Relaxed structures from a DFT study of atomic C adsorbed on Ir(211) precovered with 3.7 O per nm²

They can include metastable forms and reference structures, such as a clean host or a free molecule. Learned potentials proposed many of the starting structures, and made any amorphous part.

A slab (CIr72O4), relaxed in rev-vdW-DF2 with the first 36 atoms held:
77
Lattice="10.5678 0 0 -2.1136 10.3543 0 0 0 22.5" pbc="T T F"
Ir 9.511 0.863 6
Ir 7.397 2.589 6
Ir 5.284 4.314 6
Ir 3.17 6.04 6
Ir 1.057 7.766 6
Ir -1.057 9.492 6
Ir 3.523 0 6.788
Ir 1.409 1.726 6.788
Ir -0.705 3.451 6.788
Ir 7.75 5.177 6.788
Ir 5.636 6.903 6.788
Ir 3.523 8.629 6.788
Ir 5.988 0.863 7.575
Ir 3.875 2.589 7.575
Ir 1.761 4.314 7.575
Ir -0.352 6.04 7.575
Ir 8.102 7.766 7.575
Ir 5.988 9.492 7.575
Ir 0 0 8.363
Ir 8.454 1.726 8.363
Ir 6.341 3.451 8.363
Ir 4.227 5.177 8.363
Ir 2.114 6.903 8.363
Ir 0 8.629 8.363
Ir 2.466 0.863 9.151
Ir 0.352 2.589 9.151
Ir 8.806 4.314 9.151
Ir 6.693 6.04 9.151
Ir 4.579 7.766 9.151
Ir 2.466 9.492 9.151
Ir 7.045 0 9.938
Ir 4.932 1.726 9.938
Ir 2.818 3.451 9.938
Ir 0.705 5.177 9.938
Ir -1.409 6.903 9.938
Ir 7.045 8.629 9.938
Ir 9.492 0.848 10.709
Ir 7.374 2.56 10.696
Ir 5.273 4.292 10.71
Ir 3.151 6.025 10.703
Ir 1.048 7.755 10.684
Ir -1.067 9.469 10.704
Ir 1.393 1.704 11.461
Ir 9.842 3.437 11.469
Ir 7.74 5.153 11.469
Ir 5.619 6.883 11.461
Ir 3.505 8.61 11.47
Ir 1.394 10.333 11.471
Ir 6.007 0.886 12.281
Ir 3.882 2.602 12.289
Ir 1.786 4.291 12.262
Ir -0.354 6.039 12.285
Ir 8.074 7.785 12.262
Ir 6 9.501 12.287
Ir 8.458 1.754 13.105
Ir 6.369 3.462 13.105
Ir 4.217 5.187 13.117
Ir 2.185 6.935 13.145
Ir 0.018 8.705 13.146
Ir -2.102 10.346 13.118
Ir 2.439 0.877 13.776
Ir 0.316 2.534 13.755
Ir 8.798 4.304 13.806
Ir 6.647 5.994 13.755
Ir 4.598 7.741 13.775
Ir 2.54 9.582 13.801
C 0.383 6.941 14.116
Ir 6.995 0.029 14.6
Ir 4.978 1.681 14.602
Ir 2.767 3.461 14.655
Ir 0.699 5.048 14.673
Ir 9.032 6.874 14.673
Ir 7.061 8.585 14.657
O 4.185 2.753 15.903
O 6.079 9.822 15.912
O 1.749 4.338 16.091
O 8.128 7.761 16.091

A slab (CIr72O4), relaxed in rev-vdW-DF2 with the first 36 atoms held:
77
Lattice="10.5678 0 0 -2.1136 10.3543 0 0 0 22.5" pbc="T T F"
Ir 9.511 0.863 6
Ir 7.397 2.589 6
Ir 5.284 4.314 6
Ir 3.17 6.04 6
Ir 1.057 7.766 6
Ir -1.057 9.492 6
Ir 3.523 0 6.788
Ir 1.409 1.726 6.788
Ir -0.705 3.451 6.788
Ir 7.75 5.177 6.788
Ir 5.636 6.903 6.788
Ir 3.523 8.629 6.788
Ir 5.988 0.863 7.575
Ir 3.875 2.589 7.575
Ir 1.761 4.314 7.575
Ir -0.352 6.04 7.575
Ir 8.102 7.766 7.575
Ir 5.988 9.492 7.575
Ir 0 0 8.363
Ir 8.454 1.726 8.363
Ir 6.341 3.451 8.363
Ir 4.227 5.177 8.363
Ir 2.114 6.903 8.363
Ir 0 8.629 8.363
Ir 2.466 0.863 9.151
Ir 0.352 2.589 9.151
Ir 8.806 4.314 9.151
Ir 6.693 6.04 9.151
Ir 4.579 7.766 9.151
Ir 2.466 9.492 9.151
Ir 7.045 0 9.938
Ir 4.932 1.726 9.938
Ir 2.818 3.451 9.938
Ir 0.705 5.177 9.938
Ir -1.409 6.903 9.938
Ir 7.045 8.629 9.938
Ir 9.501 0.843 10.719
Ir 7.376 2.572 10.705
Ir 5.269 4.294 10.694
Ir 3.161 6.027 10.705
Ir 1.038 7.74 10.694
Ir -1.068 9.473 10.724
Ir 1.401 1.716 11.456
Ir 9.844 3.419 11.478
Ir 7.731 5.162 11.466
Ir 5.619 6.88 11.455
Ir 3.505 8.605 11.463
Ir 1.384 10.339 11.476
Ir 1.777 4.317 12.25
Ir 6.008 0.866 12.28
Ir 3.876 2.607 12.287
Ir -0.334 6.054 12.29
Ir 8.098 7.783 12.291
Ir 5.983 9.49 12.296
Ir 8.406 1.752 13.082
Ir 6.346 3.476 13.104
Ir 4.242 5.187 13.118
Ir 2.125 6.914 13.111
Ir 0.049 8.597 13.083
Ir 8.433 10.313 13.137
Ir 0.311 2.654 13.85
Ir 8.824 4.361 13.796
Ir 6.661 6.021 13.764
Ir 4.559 7.728 13.76
Ir 2.481 9.454 13.778
Ir 2.588 0.86 13.874
C 0.793 0.964 14.609
Ir 4.912 1.76 14.594
Ir 2.956 3.471 14.622
Ir 0.618 5.241 14.629
Ir 9.16 6.84 14.589
Ir 6.959 8.611 14.667
Ir 4.969 10.311 14.659
O 1.989 4.617 15.807
O 6.109 1.184 15.907
O 8.36 7.892 15.907
O 6.065 9.597 16.079

A slab (CIr72O4), relaxed in rev-vdW-DF2 with the first 36 atoms held:
77
Lattice="10.5678 0 0 -2.1136 10.3543 0 0 0 22.5" pbc="T T F"
Ir 9.511 0.863 6
Ir 7.397 2.589 6
Ir 5.284 4.314 6
Ir 3.17 6.04 6
Ir 1.057 7.766 6
Ir -1.057 9.492 6
Ir 3.523 0 6.788
Ir 1.409 1.726 6.788
Ir -0.705 3.451 6.788
Ir 7.75 5.177 6.788
Ir 5.636 6.903 6.788
Ir 3.523 8.629 6.788
Ir 5.988 0.863 7.575
Ir 3.875 2.589 7.575
Ir 1.761 4.314 7.575
Ir -0.352 6.04 7.575
Ir 8.102 7.766 7.575
Ir 5.988 9.492 7.575
Ir 0 0 8.363
Ir 8.454 1.726 8.363
Ir 6.341 3.451 8.363
Ir 4.227 5.177 8.363
Ir 2.114 6.903 8.363
Ir 0 8.629 8.363
Ir 2.466 0.863 9.151
Ir 0.352 2.589 9.151
Ir 8.806 4.314 9.151
Ir 6.693 6.04 9.151
Ir 4.579 7.766 9.151
Ir 2.466 9.492 9.151
Ir 7.045 0 9.938
Ir 4.932 1.726 9.938
Ir 2.818 3.451 9.938
Ir 0.705 5.177 9.938
Ir -1.409 6.903 9.938
Ir 7.045 8.629 9.938
Ir 9.492 0.842 10.701
Ir 7.379 2.559 10.711
Ir 5.269 4.301 10.706
Ir 3.148 6.03 10.712
Ir 1.048 7.75 10.688
Ir -1.07 9.478 10.705
Ir 1.368 1.716 11.481
Ir 9.845 3.427 11.488
Ir 7.738 5.152 11.461
Ir 5.612 6.885 11.461
Ir 3.502 8.614 11.469
Ir 1.391 10.331 11.459
Ir 1.794 4.311 12.235
Ir 8.087 7.784 12.244
Ir 5.996 0.879 12.287
Ir 3.887 2.594 12.284
Ir -0.372 6.034 12.267
Ir 5.997 9.514 12.281
Ir 0.008 0.001 13.109
Ir 8.488 1.739 13.102
Ir 6.344 3.454 13.112
Ir 4.205 5.179 13.113
Ir 2.192 6.939 13.176
Ir 0.015 8.675 13.162
Ir 6.649 5.978 13.749
Ir 2.47 0.822 13.764
Ir 0.351 2.557 13.848
Ir 8.738 4.319 13.784
Ir 4.633 7.808 13.787
Ir 2.484 9.55 13.787
C 0.43 7.038 14.271
Ir 2.785 3.384 14.621
Ir 0.718 5.101 14.571
Ir 6.985 8.604 14.605
Ir 4.991 10.276 14.605
Ir 4.896 1.815 14.652
Ir 9.044 6.885 14.68
O 0.989 3.43 15.655
O 6.305 1.05 15.858
O 3.947 2.744 16.047
O 8.041 7.872 16.012

A slab (CIr72O4), relaxed in rev-vdW-DF2 with the first 36 atoms held:
77
Lattice="10.5678 0 0 -2.1136 10.3543 0 0 0 22.5" pbc="T T F"
Ir 9.511 0.863 6
Ir 7.397 2.589 6
Ir 5.284 4.314 6
Ir 3.17 6.04 6
Ir 1.057 7.766 6
Ir -1.057 9.492 6
Ir 3.523 0 6.788
Ir 1.409 1.726 6.788
Ir -0.705 3.451 6.788
Ir 7.75 5.177 6.788
Ir 5.636 6.903 6.788
Ir 3.523 8.629 6.788
Ir 5.988 0.863 7.575
Ir 3.875 2.589 7.575
Ir 1.761 4.314 7.575
Ir -0.352 6.04 7.575
Ir 8.102 7.766 7.575
Ir 5.988 9.492 7.575
Ir 0 0 8.363
Ir 8.454 1.726 8.363
Ir 6.341 3.451 8.363
Ir 4.227 5.177 8.363
Ir 2.114 6.903 8.363
Ir 0 8.629 8.363
Ir 2.466 0.863 9.151
Ir 0.352 2.589 9.151
Ir 8.806 4.314 9.151
Ir 6.693 6.04 9.151
Ir 4.579 7.766 9.151
Ir 2.466 9.492 9.151
Ir 7.045 0 9.938
Ir 4.932 1.726 9.938
Ir 2.818 3.451 9.938
Ir 0.705 5.177 9.938
Ir -1.409 6.903 9.938
Ir 7.045 8.629 9.938
Ir 9.492 0.845 10.713
Ir 7.376 2.563 10.696
Ir 5.267 4.3 10.705
Ir 3.156 6.021 10.698
Ir 1.048 7.744 10.711
Ir -1.075 9.467 10.699
Ir 1.395 1.715 11.485
Ir 9.857 3.437 11.477
Ir 7.732 5.151 11.457
Ir 5.627 6.888 11.46
Ir 3.512 8.61 11.464
Ir 1.39 10.328 11.463
Ir 6.006 0.877 12.282
Ir 3.875 2.601 12.268
Ir 1.779 4.333 12.29
Ir -0.34 6.042 12.297
Ir 8.105 7.763 12.29
Ir 6.003 9.49 12.279
Ir 8.433 1.753 13.114
Ir 6.344 3.463 13.094
Ir 4.226 5.21 13.108
Ir 2.142 6.907 13.094
Ir 0.013 8.62 13.089
Ir -2.106 10.345 13.115
Ir 2.458 0.783 13.762
Ir 0.284 2.503 13.788
Ir 8.744 4.317 13.77
Ir 6.68 6.023 13.761
Ir 4.574 7.737 13.767
Ir 2.503 9.535 13.784
Ir 4.98 1.636 14.617
Ir 7.069 8.592 14.641
Ir 4.863 10.345 14.588
Ir 2.971 3.48 14.681
Ir 0.706 5.259 14.655
Ir 9.11 6.958 14.668
C 1.144 3.482 15.225
O 4.291 2.793 15.939
O -0.048 6.444 15.932
O 6.081 9.805 15.895
O 8.155 7.888 16.076
